Relaxed surfaces of SiSc4N3 (C2/m)

Miller indices refer to the conventional cell with roughly a = 24.2 Å, b = 3.2 Å, c = 5.6 Å, beta = 103.3°. A slab's termination, or an adsorbate's site, needn't be the most stable one. Unless it was free, the lattice is the bulk crystal's, which may come from another functional.

A (40-1) slab (18 N, 24 Sc and 6 Si atoms), relaxed in r2SCAN:
48
Lattice="3.1888 0 0 1.5944 14.5227 0 0 0 26.5678" pbc="T T F"
Si 3.189 2.462 7.458
Sc 1.594 4.914 7.47
N 3.189 6.421 7.526
Sc 1.594 8.048 7.628
N 3.189 9.604 7.644
N 3.189 12.8 7.638
Sc 1.594 11.112 7.72
Sc 1.594 14.152 7.692
Si 3.189 3.715 9.523
Sc 3.189 6.462 9.719
N 1.594 7.928 9.824
N 1.594 14.377 9.832
Sc 1.594 1.384 9.854
Sc 3.189 9.584 9.892
N 1.594 11.17 9.868
Sc 3.189 12.739 9.934
N 1.594 1.496 12.106
Sc 1.594 8.021 12.095
N 3.189 9.567 12.132
Sc 1.594 11.185 12.13
Sc 3.189 2.919 12.225
N 3.189 12.78 12.152
Sc 1.594 14.342 12.16
Si 3.189 5.653 12.3
Si 3.189 6.965 14.268
Sc 3.189 9.698 14.343
Sc 1.594 1.432 14.438
N 3.189 3.05 14.436
Sc 3.189 12.798 14.408
N 1.594 14.36 14.416
Sc 1.594 4.596 14.473
N 1.594 11.121 14.462
Sc 1.594 14.401 16.634
N 1.594 1.447 16.699
Sc 3.189 3.033 16.676
N 1.594 4.689 16.744
Sc 1.594 11.234 16.713
N 3.189 12.763 16.736
Sc 3.189 6.155 16.849
Si 3.189 8.902 17.045
Sc 1.594 1.505 18.848
N 3.189 3.013 18.924
Sc 1.594 4.569 18.94
Sc 3.189 12.988 18.876
N 1.594 14.34 18.93
N 3.189 6.196 19.042
Sc 1.594 7.703 19.098
Si 3.189 10.155 19.11

A (511) slab (30 N, 40 Sc and 10 Si atoms), relaxed in r2SCAN with the first 18 atoms held:
80
Lattice="6.4224 0 0 -1.4129 14.6131 0 0 0 24.9266" pbc="T T F"
Si 5.888 1.951 10.672
Si 2.207 2.809 11.986
Sc 5.724 5.827 12.33
Sc 2.504 5.717 12.4
N 0.928 7.28 12.448
Sc -0.657 8.921 12.436
Sc 2.525 8.907 12.426
Sc 4.008 0.629 12.526
N 4.139 7.248 12.471
N 0.947 10.478 12.467
N 4.152 10.481 12.46
Sc -0.667 12.038 12.491
Sc 2.573 12.052 12.501
N 0.96 13.711 12.456
N 4.171 13.679 12.478
Sc 0.787 0.519 12.597
Si 4.304 3.538 12.94
Si 0.624 4.395 14.255
Si 4.774 0.044 7.722
Sc 2.557 2.665 7.717
Sc 5.713 2.664 7.916
N 0.962 4.073 7.938
N 4.125 4.121 7.886
Sc 2.542 5.78 7.998
Sc 5.721 5.787 7.996
N 0.92 7.324 7.963
N 4.137 7.324 7.977
Sc -0.679 8.873 8.044
Sc 2.529 8.856 8.036
N 4.134 10.547 7.976
N 0.895 10.57 7.962
Sc 2.545 11.904 8.027
Sc -0.706 11.955 8.061
Si 0.779 0.446 8.449
Si 3.694 1.292 9.771
Sc 0.92 4.215 10.068
N 2.527 5.703 10.148
Sc 4.094 4.11 10.155
N 5.741 5.674 10.174
Sc 0.937 7.332 10.198
Sc 4.122 7.316 10.206
N -0.678 8.901 10.183
N 2.531 8.9 10.18
Sc 0.927 10.471 10.244
N -0.686 12.087 10.191
N 2.536 12.111 10.173
Sc 4.142 10.471 10.256
Sc 0.946 13.569 10.263
Sc 4.134 13.649 10.281
Sc 0.964 7.31 14.646
Sc 4.152 7.39 14.664
N -0.638 8.872 14.736
Sc 0.957 10.488 14.671
Sc 4.171 10.489 14.682
N -0.645 12.058 14.744
N 2.568 12.059 14.747
Sc 0.976 13.644 14.72
Sc 4.161 13.627 14.729
N 3.985 0.643 14.779
N 0.77 0.672 14.753
Sc 2.418 2.236 14.772
N 2.563 8.848 14.753
Sc 5.592 2.132 14.859
Si 2.817 5.054 15.156
Si 5.733 5.9 16.478
Sc 0.79 0.559 16.931
Sc 3.969 0.566 16.929
Sc -0.618 9.004 16.866
Sc 2.554 9.056 16.9
Sc -0.644 12.086 16.883
Sc 2.57 12.103 16.89
N 2.386 2.225 17.041
N 5.549 2.273 16.989
Sc 0.799 3.683 17.01
N 0.965 10.412 16.951
N 4.204 10.389 16.964
N 0.962 13.636 16.95
N 4.178 13.635 16.964
Sc 3.954 3.681 17.209
Si 1.737 6.302 17.205

A (20-1) slab (12 N, 16 Sc and 4 Si atoms), relaxed in r2SCAN:
32
Lattice="3.1888 0 0 1.5944 12.2625 0 0 0 26.8681" pbc="T T F"
Sc 3.189 4.143 7.524
N 1.594 5.277 8.159
Sc 3.189 6.808 8.937
Si 3.189 2.201 9.38
N 1.594 8.167 9.458
Sc 3.189 9.612 10.083
Sc 1.594 4.451 10.267
N 1.594 11.082 10.613
N 3.189 5.88 10.89
Sc 1.594 0.251 10.957
Sc 1.594 7.36 11.534
Si 3.189 2.595 11.729
N 3.189 8.83 12.1
Sc 1.594 10.294 12.668
Sc 3.189 5.122 13.014
N 3.189 11.86 13.258
N 1.594 6.409 13.61
Sc 3.189 0.885 13.854
Sc 3.189 7.975 14.2
N 1.594 9.439 14.768
Si 3.189 3.411 15.139
Sc 3.189 10.908 15.334
Sc 1.594 5.755 15.911
N 3.189 0.127 15.978
N 3.189 7.187 16.255
Sc 1.594 1.555 16.601
Sc 1.594 8.657 16.785
N 3.189 10.102 17.41
Si 3.189 3.806 17.488
Sc 1.594 11.461 17.931
N 1.594 0.729 18.71
Sc 3.189 1.864 19.344
